Relaxed point defects in PdZnTi6 (Pm-3)

Each is one defect in a periodic cell, named by the atoms that it adds and removes. Nearby atoms may have rearranged, and its site needn't be the most stable one. Unless it was free, the lattice is the bulk crystal's, which may come from another functional.

One Ti vacancy (Pd8Ti47Zn8, net moment 2.2 μB), relaxed in r2SCAN+rVV10:
63
Lattice="-0.015 -0.015 -10.0674 -10.0674 -0.015 -0.015 0.015 10.0674 0.015" pbc="T T T"
Ti -7.544 3.746 -10.064
Pd -5.008 5.012 -10.062
Ti -2.49 1.238 -10.034
Ti -2.507 8.791 -10.036
Pd -5.031 10.038 -10.036
Ti -10.034 2.515 -8.825
Ti -5.052 2.459 -8.788
Ti -10.026 7.517 -8.817
Ti -5.045 7.604 -8.778
Ti -6.685 -0.021 -7.568
Zn -7.55 2.555 -7.556
Ti -6.25 5.013 -7.567
Ti -1.273 5.018 -7.564
Zn -7.543 7.468 -7.554
Ti -3.796 -0.013 -7.544
Zn -2.491 2.475 -7.549
Ti -8.786 5.006 -7.545
Ti -3.741 5.02 -7.539
Zn -2.482 7.565 -7.545
Ti -1.034 10.047 -7.536
Ti -5.053 2.431 -6.323
Ti -10.041 2.491 -6.294
Ti -10.022 7.476 -6.286
Ti -5.044 7.57 -6.315
Pd -5.041 -0.015 -5.064
Ti -2.487 1.252 -5.057
Ti -2.501 8.801 -5.063
Pd -10.022 -0.007 -5.036
Ti -7.527 1.278 -5.006
Ti -7.536 3.746 -5.039
Ti -2.515 3.747 -5.034
Pd -10.053 5.01 -5.042
Pd -5 5.018 -5.039
Ti -7.507 6.278 -5.048
Ti -2.483 6.306 -5.024
Ti -7.531 8.787 -5.013
Ti -10.042 2.528 -3.773
Ti -5.003 2.527 -3.768
Ti -10.023 7.546 -3.776
Ti -4.997 7.537 -3.771
Ti -8.732 -0.012 -2.523
Ti -3.745 -0.005 -2.514
Zn -7.519 2.517 -2.515
Zn -2.487 2.498 -2.513
Ti -8.767 5.026 -2.513
Ti -6.268 5.015 -2.53
Ti -3.723 5.024 -2.502
Ti -1.233 5.033 -2.525
Zn -7.506 7.525 -2.529
Zn -2.479 7.559 -2.515
Ti -6.247 10.052 -2.52
Ti -1.203 10.061 -2.516
Ti -10.039 2.506 -1.276
Ti -5.011 2.501 -1.262
Ti -10.032 7.526 -1.278
Ti -4.993 7.509 -1.266
Pd -10.016 -0.01 -0.036
Ti -7.529 1.253 -0.029
Ti -2.507 3.75 -0.003
Pd -10.043 5.023 -0.011
Ti -7.504 6.296 -0.006
Ti -2.473 6.313 0.005
Ti -7.521 8.758 -0.041
